Relaxed surfaces of K7H2O10La5 (P-3m1)

Miller indices refer to the conventional cell with roughly a = 3.7 Å, c = 38.1 Å. A slab's termination, or an adsorbate's site, needn't be the most stable one. Unless it was free, the lattice is the bulk crystal's, which may come from another functional.

A (01-18) slab (8 H, 28 K, 20 La and 40 O atoms), relaxed in r2SCAN:
96
Lattice="3.7276 0 0 0 45.7676 0 0 0 24.2702" pbc="T T F"
K 1.864 39.739 7.817
H 0 41.783 7.78
K 1.864 43.884 7.757
H 0 0.187 7.86
K 1.864 2.335 7.993
K 1.864 32.314 7.98
K 1.864 24.814 8.066
O 0 27.014 8.131
O 0 34.513 8.052
La 1.864 35.967 8.106
K 1.864 17.303 8.156
O 0 19.506 8.219
La 1.864 28.472 8.189
O 0 37.629 8.212
O 0 4.533 8.273
K 1.864 9.794 8.278
O 0 11.995 8.325
La 1.864 20.964 8.276
O 0 30.126 8.321
La 1.864 5.976 8.42
La 1.864 13.451 8.374
O 0 22.618 8.41
O 0 15.106 8.504
O 0 7.625 8.609
O 1.864 36.312 10.403
O 1.864 28.784 10.494
H 1.864 43.723 10.546
K 0 0.009 10.645
O 1.864 21.274 10.581
La 0 37.963 10.592
K 0 41.709 10.571
O 1.864 6.219 10.743
O 1.864 13.76 10.679
La 0 30.428 10.692
K 0 34.139 10.739
H 1.864 2.005 10.79
La 0 22.918 10.781
K 0 26.625 10.82
O 1.864 39.529 10.789
La 0 15.405 10.874
K 0 19.114 10.907
O 1.864 31.985 10.916
K 0 3.999 10.951
La 0 7.847 10.987
K 0 11.581 11.005
O 1.864 24.474 11.008
O 1.864 16.962 11.098
O 1.864 9.416 11.218
O 0 38.173 13.052
O 0 30.627 13.172
O 0 23.115 13.263
K 1.864 36.008 13.265
La 1.864 39.743 13.283
K 1.864 43.59 13.319
O 0 15.604 13.355
K 1.864 28.476 13.363
La 1.864 32.184 13.397
O 0 8.061 13.481
K 1.864 13.45 13.531
K 1.864 20.965 13.45
La 1.864 24.671 13.489
O 0 41.371 13.527
H 0 45.584 13.48
K 1.864 1.813 13.626
La 1.864 17.161 13.578
O 0 33.829 13.591
H 0 3.866 13.724
K 1.864 5.881 13.699
La 1.864 9.626 13.679
O 0 26.315 13.689
O 0 18.805 13.777
O 0 11.277 13.867
O 1.864 39.964 15.661
O 1.864 32.483 15.766
La 0 41.613 15.85
O 1.864 17.464 15.949
O 1.864 24.971 15.86
La 0 34.139 15.897
O 1.864 35.594 15.946
La 0 26.625 15.994
K 0 37.796 15.992
O 1.864 43.057 15.997
O 1.864 9.96 16.059
La 0 19.118 16.082
O 1.864 20.575 16.139
O 1.864 28.083 16.051
K 0 30.286 16.114
La 0 11.622 16.164
O 1.864 13.076 16.218
K 0 22.775 16.205
K 0 15.275 16.29
K 0 45.254 16.277
H 1.864 1.634 16.41
K 0 3.705 16.514
H 1.864 5.806 16.49
K 0 7.85 16.453

A (0001) slab (4 H, 14 K, 10 La and 20 O atoms), relaxed in r2SCAN:
48
Lattice="3.7276 0 0 0 6.4563 0 0 0 53.4253" pbc="T T F"
K 0 0.028 8.234
H 1.864 5.484 9.533
H 0 2.08 9.565
K 0 4.23 11.128
K 1.864 1.132 11.269
O 0 0.01 13.112
O 1.864 3.23 13.109
La 0 2.158 14.325
La 1.864 5.383 14.289
O 1.864 1.08 15.507
O 0 4.309 15.501
K 1.864 3.238 17.413
K 0 6.454 17.405
O 0 2.156 19.313
O 1.864 5.382 19.314
La 1.864 1.078 20.508
La 0 4.307 20.512
O 0 0.002 21.706
O 1.864 3.229 21.707
K 0 2.152 23.611
K 1.864 5.382 23.612
O 1.864 1.077 25.516
O 0 4.305 25.516
La 0 0 26.713
La 1.864 3.228 26.712
O 0 2.152 27.909
O 1.864 5.379 27.91
K 1.864 1.076 29.814
K 0 4.302 29.814
O 1.864 3.226 31.719
O 0 6.455 31.718
La 0 2.15 32.917
La 1.864 5.378 32.913
O 1.864 1.072 34.113
O 0 4.302 34.111
K 1.864 3.23 36.021
K 0 6.447 36.013
O 0 2.148 37.919
O 1.864 5.375 37.924
La 1.864 1.07 39.1
La 0 4.302 39.137
O 1.864 3.218 40.313
O 0 6.454 40.316
K 0 2.096 42.156
K 1.864 5.455 42.297
H 1.864 1.148 43.861
H 0 4.2 43.892
K 1.864 3.2 45.191
